Relaxed structures: Pm-3m Sr3SnO(111) on P63mc Ru7B3(0001)

1 cell of Sr3SnO(111) on 1 of Ru7B3(0001), with [1-10] along [11-20]; the film is strained by +2.7% and +2.7% in the plane and −1.1% along its normal. The learned potential PET-MAD placed the film on the substrate, for up to three pairs of terminations. DFT then relaxed up to 6 Å on each side of the interface, with the rest of the substrate held and the rest of the film rigid, and the same atoms of each slab alone.

The interface (15 B, 4 O, 35 Ru, 4 Sn and 12 Sr atoms), relaxed in r2SCAN+rVV10:
70
Lattice="7.4536 0 0 -3.7268 6.455 0 0 0 35.84" pbc="T T F"
B 2.046 1.179 6.837
B 5.413 1.178 6.838
B 3.731 4.094 6.839
Ru 0.003 1.609 7.061
Ru -2.332 5.648 7.062
Ru 2.337 5.647 7.063
Ru 3.727 0.47 7.69
Ru 2.274 2.991 7.69
Ru 5.185 2.991 7.687
Ru 0.003 4.304 7.758
B 0.001 2.462 8.928
B -1.594 5.22 8.928
B 1.595 5.223 8.928
Ru 1.399 0.806 9.22
Ru 6.054 0.808 9.219
Ru 3.728 4.838 9.221
Ru 3.724 2.15 10.023
Ru -1.411 3.486 10.119
Ru 1.411 3.488 10.119
Ru -0.001 5.93 10.119
B 2.124 1.225 11.196
B 5.33 1.225 11.195
B 3.726 4.003 11.196
Ru 0 1.571 11.625
Ru -2.366 5.67 11.625
Ru 2.366 5.67 11.625
Ru -0.005 4.305 12.372
Ru 3.729 0.554 12.472
Ru 5.11 2.948 12.473
Ru 2.342 2.951 12.469
B -0.002 2.451 13.538
B -1.607 5.231 13.54
B 1.603 5.23 13.537
Ru 1.404 0.811 13.917
Ru 6.048 0.811 13.92
Ru 3.725 4.833 13.917
Ru 3.725 2.152 14.833
Ru -1.376 3.511 14.82
Ru 1.372 3.511 14.819
Ru -0.002 5.891 14.82
B 2.115 1.221 16.033
B 5.337 1.221 16.035
B 3.727 4.013 16.033
Ru -0.001 1.574 16.138
Ru -2.367 5.669 16.137
Ru 2.363 5.669 16.139
Ru 0.001 4.302 16.874
Ru 3.726 0.524 17.177
Ru 2.315 2.966 17.174
Ru 5.136 2.966 17.177
Sr -0.002 2.2 19.309
Sr -1.823 5.353 19.307
Sr 1.818 5.355 19.31
Sn 3.722 2.153 19.424
O -0.002 4.302 20.825
Sn 7.449 0 22.178
Sr -1.856 3.231 22.312
Sr 1.851 3.234 22.313
Sr -0.006 6.443 22.313
O 3.723 2.151 23.701
Sn -0.005 4.304 25.09
Sr 1.856 1.075 25.267
Sr 5.594 1.068 25.265
Sr 3.729 4.312 25.266
O 3.722 6.453 26.683
Sn 3.723 2.147 27.98
Sr -0.013 2.214 28.281
Sr 1.814 5.333 28.277
Sr -1.81 5.354 28.276
O -0.005 4.305 29.041

The strained slab of Pm-3m Sr3SnO(111) alone (4 O, 4 Sn and 12 Sr atoms), relaxed in r2SCAN+rVV10:
20
Lattice="7.4536 0 0 -3.7268 6.455 0 0 0 23.04" pbc="T T F"
Sn 3.732 2.14 6.664
Sr -0.108 2.183 6.671
Sr 1.875 5.263 6.671
Sr -1.784 5.441 6.677
O -0.003 4.295 7.899
Sn 3.723 6.449 9.367
Sr 3.768 0.021 9.63
Sr 1.861 3.173 9.629
Sr 5.546 3.246 9.629
O 3.725 2.147 10.958
Sn -0.002 4.303 12.404
Sr 1.859 1.074 12.581
Sr 5.597 1.067 12.579
Sr 3.732 4.311 12.58
O 3.725 6.452 13.996
Sn 3.726 2.145 15.294
Sr -0.01 2.212 15.595
Sr 1.817 5.332 15.591
Sr -1.808 5.353 15.59
O -0.002 4.304 16.355

The interface (15 B, 4 O, 35 Ru, 4 Sn and 12 Sr atoms), relaxed in r2SCAN+rVV10:
70
Lattice="7.4536 0 0 -3.7268 6.455 0 0 0 34.56" pbc="T T F"
B 2.046 1.179 6.629
B 5.413 1.178 6.63
B 3.731 4.094 6.63
Ru 0.003 1.609 6.852
Ru -2.332 5.648 6.853
Ru 2.337 5.647 6.854
Ru 3.727 0.47 7.482
Ru 2.274 2.991 7.482
Ru 5.185 2.991 7.479
Ru 0.003 4.304 7.549
B 0.001 2.462 8.719
B -1.594 5.22 8.719
B 1.595 5.223 8.719
Ru 1.399 0.806 9.011
Ru 6.054 0.808 9.01
Ru 3.728 4.838 9.013
Ru 3.724 2.15 9.815
Ru -1.411 3.486 9.91
Ru 1.411 3.488 9.911
Ru -0.001 5.93 9.911
B 2.124 1.225 10.988
B 5.33 1.225 10.987
B 3.726 4.003 10.987
Ru 0 1.571 11.417
Ru -2.366 5.67 11.417
Ru 2.366 5.67 11.417
Ru 3.735 0.554 12.247
Ru 2.345 2.956 12.245
Ru -0.011 4.301 12.192
Ru 5.107 2.945 12.262
B 0.012 2.452 13.345
B 1.608 5.233 13.338
B -1.6 5.242 13.351
Ru 1.408 0.815 13.689
Ru 6.053 0.806 13.717
Ru 3.723 4.838 13.711
Ru 3.749 2.168 14.643
Ru -1.389 3.501 14.59
Ru 1.422 3.497 14.606
Ru 0.014 5.943 14.607
B 2.129 1.229 15.808
B 5.366 1.215 15.853
Ru 0.016 1.573 15.871
B 3.727 4.044 15.851
Ru -2.358 5.683 15.862
Ru 2.32 5.647 15.97
Ru 0.023 4.319 16.623
Ru 3.739 0.547 16.967
Ru 2.338 2.966 16.966
Ru 5.165 2.989 16.983
O -0.859 3.821 18.385
Sr -0.42 1.651 18.933
Sr -2.511 5.303 18.911
Sn 3.386 1.957 19.286
Sr 1.18 4.986 19.304
O 3.262 6.189 20.73
Sr 1.451 0.84 22.072
Sr 5.224 0.862 22.101
Sr 3.369 4.09 22.092
Sn -0.423 4.058 22.292
O 3.322 1.919 23.616
Sr 1.478 2.981 25.038
Sr 5.171 2.982 25.037
Sr -0.403 6.242 25.036
Sn 3.321 6.227 25.22
O -0.401 4.069 26.72
Sn 3.331 1.917 27.924
Sr -0.398 1.948 27.97
Sr -2.239 5.13 27.971
Sr 1.441 5.133 27.965

The strained slab of Pm-3m Sr3SnO(111) alone (4 O, 4 Sn and 12 Sr atoms), relaxed in r2SCAN+rVV10:
20
Lattice="7.4536 0 0 -3.7268 6.455 0 0 0 23.04" pbc="T T F"
O -0.442 4.052 6.699
Sr -0.447 1.964 7.431
Sr -2.248 5.099 7.438
Sr 1.37 5.09 7.432
Sn 3.281 1.901 7.746
O 3.283 6.205 9.073
Sr 1.416 0.826 10.419
Sr 5.147 0.824 10.418
Sr 3.284 4.058 10.422
Sn -0.444 4.055 10.689
O 3.282 1.902 11.996
Sr 1.438 2.963 13.417
Sr 5.13 2.965 13.417
Sr -0.444 6.225 13.416
Sn 3.28 6.21 13.599
O -0.442 4.051 15.099
Sr -0.438 1.931 16.349
Sn 3.291 1.899 16.303
Sr 1.4 5.116 16.345
Sr -2.28 5.113 16.351

The interface (15 B, 4 O, 35 Ru, 4 Sn and 12 Sr atoms), relaxed in r2SCAN+rVV10:
70
Lattice="7.4536 0 0 -3.7268 6.455 0 0 0 35.84" pbc="T T F"
Ru 3.722 2.145 6.824
Ru -1.298 3.55 6.896
Ru 1.302 3.549 6.896
Ru 0.004 5.793 6.897
B 2.018 1.162 7.476
B 5.436 1.162 7.47
B 3.728 4.12 7.473
Ru 0 1.593 8.15
Ru -2.344 5.653 8.15
Ru 2.346 5.654 8.152
Ru 3.727 0.63 9.037
Ru 2.413 2.906 9.038
Ru 5.037 2.905 9.036
Ru -0.006 4.303 9.055
B 0.001 2.413 10.102
B -1.639 5.246 10.108
B 1.634 5.247 10.103
Ru 1.386 0.799 10.522
Ru 6.066 0.799 10.522
Ru 3.726 4.852 10.523
Ru 3.725 2.151 11.351
Ru -1.373 3.508 11.362
Ru 1.368 3.511 11.363
Ru -0.002 5.885 11.365
B 2.138 1.228 12.489
B 5.317 1.232 12.49
B 3.73 3.986 12.49
Ru 0.001 1.58 12.823
Ru -2.354 5.66 12.827
Ru 2.356 5.662 12.823
Ru 3.728 0.479 13.729
Ru 2.285 2.982 13.722
Ru 5.175 2.984 13.729
Ru 0.005 4.299 13.671
B -0.003 2.473 14.781
B -1.581 5.213 14.785
B 1.581 5.222 14.782
Ru 1.384 0.798 15.077
Ru 6.063 0.803 15.079
Ru 3.724 4.855 15.077
Ru 1.395 3.5 16.144
Ru 3.728 2.149 16.177
Ru -1.392 3.495 16.164
Ru -0.002 5.912 16.165
B 2.122 1.222 17.041
B 5.335 1.226 17.047
B 3.722 4.004 17.041
Ru -2.368 5.666 17.249
Ru 0.002 1.57 17.251
Ru 2.365 5.671 17.251
Sr -1.828 3.25 19.316
Sr 1.822 3.252 19.31
Sr -0.003 6.413 19.316
Sn -3.723 6.452 19.493
O -0.001 4.304 20.773
Sn 3.725 2.153 22.166
Sr 0.004 2.169 22.327
Sr -1.848 5.368 22.329
Sr 1.848 5.371 22.329
O 0.001 0 23.685
Sn 0 4.302 25.095
Sr 1.875 1.078 25.27
Sr 5.587 1.085 25.271
Sr 3.726 4.299 25.272
O 3.729 2.149 26.687
Sn -3.722 6.452 27.985
Sr 1.806 3.25 28.286
Sr -1.812 3.264 28.281
Sr 0.018 6.392 28.282
O -0.001 4.303 29.046
